Relaxed structures: Pnma PtSi(011) on Cmcm Zr3AlN(001)

2 cells of PtSi(011) on 4 of Zr3AlN(001), with [01-1] along [100]; the film is strained by +2.7% and −3.2% in the plane and +0.2% along its normal. The learned potential PET-MAD placed the film on the substrate, for up to three pairs of terminations. DFT then relaxed up to 6 Å on each side of the interface, with the rest of the substrate held and the rest of the film rigid, and the same atoms of each slab alone.

The interface (12 Al, 12 N, 32 Pt, 32 Si and 36 Zr atoms), relaxed in r2SCAN+rVV10:
124
Lattice="-6.7223 0 0 0 -11.5269 0 0 0 38.4" pbc="T T F"
Zr -3.362 -7.25 7.232
Zr -0.001 -7.25 7.232
Zr -5.043 -1.487 7.232
Zr -1.681 -1.487 7.232
N -5.047 -5.873 7.464
N -1.686 -5.873 7.464
N -3.367 -0.11 7.464
N -0.006 -0.11 7.464
Zr -5.045 -10.139 7.916
Zr -1.683 -10.139 7.916
Zr -3.364 -4.376 7.916
Zr -0.003 -4.376 7.916
Al -6.721 -8.652 9.735
Al -3.359 -8.652 9.735
Al -5.04 -2.889 9.735
Al -1.679 -2.889 9.735
Zr -5.041 -6.316 9.791
Zr -1.68 -6.316 9.791
Zr -6.721 -0.553 9.791
Zr -3.36 -0.553 9.791
Zr -5.043 -10.065 11.621
Zr -1.682 -10.065 11.621
Zr -3.362 -4.301 11.621
Zr -0.001 -4.301 11.621
N -5.042 -5.763 12.008
N -1.681 -5.763 12.008
N -3.361 0 12.008
N 0 0 12.008
Zr -3.361 -7.226 12.389
Zr 0 -7.226 12.389
Zr -5.042 -1.463 12.389
Zr -1.681 -1.463 12.389
Al -5.043 -8.691 14.238
Al -1.68 -8.689 14.228
Zr -5.044 -5.232 14.219
Zr -1.683 -5.218 14.222
Al -6.718 -2.878 14.235
Zr -6.721 -11.018 14.266
Zr -3.364 -11.026 14.257
Al -3.37 -2.885 14.27
Zr -0.004 -7.265 16.117
Zr -3.354 -7.197 16.063
Zr -1.67 -1.448 16.134
Zr -5.071 -1.442 16.164
N -5.019 -5.773 16.441
N -1.7 -5.749 16.429
N -6.712 -11.509 16.627
N -3.376 -0.024 16.576
Zr -6.71 -4.333 16.704
Zr -1.693 -10.073 16.839
Zr -5.021 -10.006 16.899
Zr -3.395 -4.213 16.919
Al -1.458 -2.861 18.52
Al -3.216 -8.388 18.587
Zr -1.658 -6.12 18.645
Al -5.28 -2.885 18.628
Zr -5.064 -6.242 18.652
Al -0.096 -8.542 18.78
Zr -3.379 -0.793 18.813
Zr -6.697 -0.416 18.909
Si -4.87 -9.924 19.543
Si -1.858 -10.19 19.559
Si -3.358 -4.06 19.739
Si -0.083 -4.517 20.242
Pt -1.719 -8.171 20.807
Pt -1.682 -2.572 20.974
Pt -5.564 -2.604 21.171
Pt -4.92 -11.414 21.296
Pt -5.653 -8.462 21.343
Pt -4.768 -5.378 21.311
Pt -2.019 -5.407 21.486
Pt -2.119 -11.305 21.575
Si -3.612 -7.387 22.01
Si -0.073 -6.523 22.186
Si -3.55 -1.671 22.177
Si -0.154 -0.813 22.207
Si -1.975 -9.316 23.04
Si -5.32 -10.112 23.217
Si -1.927 -3.563 23.219
Si -5.295 -4.294 23.329
Pt -6.71 -8.309 24.029
Pt -3.313 -11.149 24.105
Pt -3.299 -5.42 24.084
Pt -6.648 -2.499 24.076
Pt -0.489 -11.174 24.439
Pt -3.859 -8.277 24.351
Pt -0.47 -5.43 24.446
Pt -3.838 -2.498 24.464
Si -1.86 -7.27 25.257
Si -5.201 -6.473 25.273
Si -1.837 -1.466 25.299
Si -5.208 -0.661 25.278
Si -3.546 -10.189 26.276
Si -0.172 -9.308 26.28
Si -3.546 -4.426 26.276
Si -0.172 -3.544 26.28
Pt -1.531 -11.145 27.152
Pt -4.885 -8.346 27.163
Pt -1.531 -5.382 27.152
Pt -4.885 -2.583 27.163
Pt -5.45 -11.194 27.472
Pt -2.08 -8.298 27.477
Pt -5.45 -5.43 27.472
Pt -2.08 -2.534 27.477
Si -0.083 -7.258 28.329
Si -3.444 -6.468 28.324
Si -0.083 -1.494 28.329
Si -3.444 -0.705 28.324
Si -1.824 -10.132 29.429
Si -5.188 -9.346 29.435
Si -1.824 -4.368 29.429
Si -5.188 -3.582 29.435
Pt -6.552 -11.232 30.157
Pt -3.188 -8.246 30.154
Pt -6.552 -5.468 30.157
Pt -3.188 -2.482 30.154
Pt -3.796 -11.178 30.434
Pt -0.432 -8.297 30.444
Pt -3.796 -5.415 30.434
Pt -0.432 -2.534 30.444
Si -5.133 -7.306 31.233
Si -1.778 -6.409 31.223
Si -5.133 -1.543 31.233
Si -1.778 -0.645 31.223

The strained slab of Pnma PtSi(011) alone (32 Pt and 32 Si atoms), relaxed in r2SCAN+rVV10:
64
Lattice="-6.7223 0 0 0 -11.5269 0 0 0 24" pbc="T T F"
Si -0.242 -10.191 6.429
Si -3.601 -9.352 6.429
Si -0.242 -4.428 6.429
Si -3.601 -3.589 6.43
Pt -4.955 -11.187 7.378
Pt -1.594 -8.357 7.382
Pt -4.955 -5.424 7.378
Pt -1.593 -2.593 7.382
Pt -2.207 -11.155 7.599
Pt -5.567 -8.388 7.6
Pt -2.207 -5.392 7.599
Pt -5.567 -2.625 7.6
Si -3.574 -7.283 8.289
Si -0.212 -6.497 8.285
Si -3.574 -1.52 8.289
Si -0.212 -0.734 8.284
Si -5.329 -10.125 9.444
Si -1.967 -9.42 9.448
Si -5.329 -4.362 9.444
Si -1.967 -3.656 9.448
Pt -3.356 -11.204 10.326
Pt -6.713 -8.343 10.332
Pt -3.357 -5.441 10.326
Pt -6.713 -2.58 10.332
Pt -0.534 -11.254 10.572
Pt -3.892 -8.295 10.581
Pt -0.534 -5.49 10.572
Pt -3.892 -2.531 10.581
Si -1.901 -7.294 11.477
Si -5.266 -6.49 11.474
Si -1.901 -1.53 11.477
Si -5.266 -0.727 11.474
Si -3.596 -10.216 12.484
Si -0.221 -9.335 12.488
Si -3.596 -4.453 12.484
Si -0.221 -3.572 12.488
Pt -1.581 -11.172 13.36
Pt -4.935 -8.373 13.371
Pt -1.581 -5.409 13.36
Pt -4.935 -2.61 13.371
Pt -5.5 -11.221 13.68
Pt -2.13 -8.325 13.685
Pt -5.5 -5.457 13.68
Pt -2.13 -2.562 13.685
Si -0.133 -7.285 14.537
Si -3.494 -6.496 14.532
Si -0.133 -1.522 14.537
Si -3.494 -0.732 14.532
Si -1.874 -10.159 15.637
Si -5.238 -9.373 15.643
Si -1.874 -4.396 15.637
Si -5.238 -3.61 15.643
Pt -6.602 -11.259 16.365
Pt -3.238 -8.273 16.362
Pt -6.602 -5.496 16.365
Pt -3.238 -2.51 16.362
Pt -3.846 -11.205 16.642
Pt -3.846 -5.442 16.642
Pt -0.482 -8.324 16.651
Pt -0.482 -2.561 16.651
Si -5.183 -7.333 17.441
Si -1.828 -6.436 17.431
Si -5.183 -1.57 17.441
Si -1.828 -0.672 17.431

The interface (12 Al, 12 N, 32 Pt, 32 Si and 36 Zr atoms), relaxed in r2SCAN+rVV10:
124
Lattice="-6.7223 0 0 0 -11.5269 0 0 0 38.4" pbc="T T F"
Al -3.362 -8.665 7.056
Al 0 -8.665 7.056
Al -5.042 -2.901 7.056
Al -1.681 -2.901 7.056
Zr -5.045 -6.263 7.268
Zr -1.684 -6.263 7.268
Zr -3.365 -0.499 7.268
Zr -0.004 -0.499 7.268
Zr -5.044 -10.049 8.999
Zr -1.683 -10.049 8.999
Zr -3.364 -4.286 8.999
Zr -0.002 -4.286 8.999
N -5.045 -5.781 9.403
N -1.683 -5.781 9.403
N -3.364 -0.018 9.403
N -0.003 -0.018 9.403
Zr -3.363 -7.239 9.761
Zr -0.002 -7.239 9.761
Zr -5.044 -1.475 9.761
Zr -1.683 -1.475 9.761
Zr -3.361 -10.998 11.61
Zr 0 -10.998 11.61
Al -5.042 -8.679 11.629
Al -1.681 -8.679 11.629
Zr -5.042 -5.234 11.61
Zr -1.681 -5.234 11.61
Al -3.361 -2.915 11.629
Al 0 -2.915 11.629
Zr -3.361 -7.226 13.471
Zr 0 -7.226 13.471
Zr -5.042 -1.463 13.471
Zr -1.681 -1.463 13.471
N -5.042 -5.763 13.853
N -1.681 -5.763 13.853
N -3.361 0 13.853
N 0 0 13.853
Zr -5.045 -10.057 14.28
Zr -1.681 -10.063 14.258
Zr -6.721 -4.297 14.269
Zr -3.364 -4.31 14.261
Zr -5.027 -6.428 16.039
Zr -1.695 -6.409 16.045
Al -5.002 -2.78 16.079
Al -1.724 -2.787 16.063
Zr -3.368 -0.476 16.109
Zr -0.005 -0.515 16.108
Al -3.344 -8.716 16.244
Al -0.026 -8.722 16.256
Zr -6.721 -4.348 17.683
Zr -3.36 -4.336 17.868
N -5.045 -5.777 18.14
Zr -5.054 -10.149 18.205
N -1.671 -5.78 18.157
Zr -1.696 -10.123 18.285
N -3.374 -0.172 18.279
N -0.018 -0.196 18.309
Zr -1.704 -1.507 18.738
Zr -6.712 -7.047 18.843
Zr -3.363 -6.996 18.903
Zr -5.071 -1.498 18.851
Si -0.08 -3.876 20.292
Si -6.713 -9.681 20.41
Si -3.449 -9.167 20.372
Si -3.331 -3.138 20.433
Pt -1.478 -7.837 21.147
Pt -4.781 -4.983 21.247
Pt -4.771 -10.909 21.269
Pt -1.959 -10.809 21.442
Pt -5.376 -7.816 21.413
Pt -1.298 -2.138 21.466
Pt -2.018 -4.961 21.556
Pt -5.274 -2.205 21.614
Si -3.365 -6.865 22.291
Si -0.025 -6.03 22.264
Si -6.699 -0.277 22.339
Si -3.303 -1.107 22.371
Si -1.731 -8.951 23.324
Si -5.098 -9.725 23.356
Si -5.088 -4.029 23.435
Si -1.761 -3.311 23.5
Pt -3.086 -10.771 24.216
Pt -6.448 -7.933 24.228
Pt -6.488 -2.185 24.241
Pt -3.113 -5.12 24.28
Pt -0.281 -10.803 24.575
Pt -3.655 -7.943 24.552
Pt -0.287 -5.121 24.577
Pt -3.655 -2.12 24.59
Si -1.649 -6.939 25.433
Si -1.645 -1.102 25.443
Si -5.01 -0.303 25.429
Si -5.01 -6.126 25.462
Si -3.326 -9.811 26.442
Si -6.701 -8.93 26.438
Si -3.326 -4.048 26.442
Si -6.701 -3.167 26.438
Pt -1.317 -10.773 27.325
Pt -4.685 -7.974 27.314
Pt -1.317 -5.01 27.325
Pt -4.685 -2.211 27.314
Pt -5.234 -10.822 27.639
Pt -1.882 -7.926 27.634
Pt -5.234 -5.058 27.639
Pt -1.882 -2.162 27.634
Si -6.599 -6.887 28.486
Si -3.237 -6.098 28.491
Si -6.599 -1.124 28.486
Si -3.237 -0.335 28.491
Si -1.62 -9.774 29.597
Si -4.978 -8.988 29.591
Si -1.62 -4.01 29.597
Si -4.978 -3.224 29.591
Pt -6.343 -10.873 30.316
Pt -2.984 -7.888 30.319
Pt -6.343 -5.11 30.316
Pt -2.984 -2.124 30.319
Pt -3.586 -10.822 30.606
Pt -0.229 -7.941 30.597
Pt -3.586 -5.059 30.606
Pt -0.229 -2.178 30.597
Si -4.933 -6.947 31.385
Si -1.565 -6.05 31.395
Si -4.933 -1.184 31.385
Si -1.565 -0.286 31.395
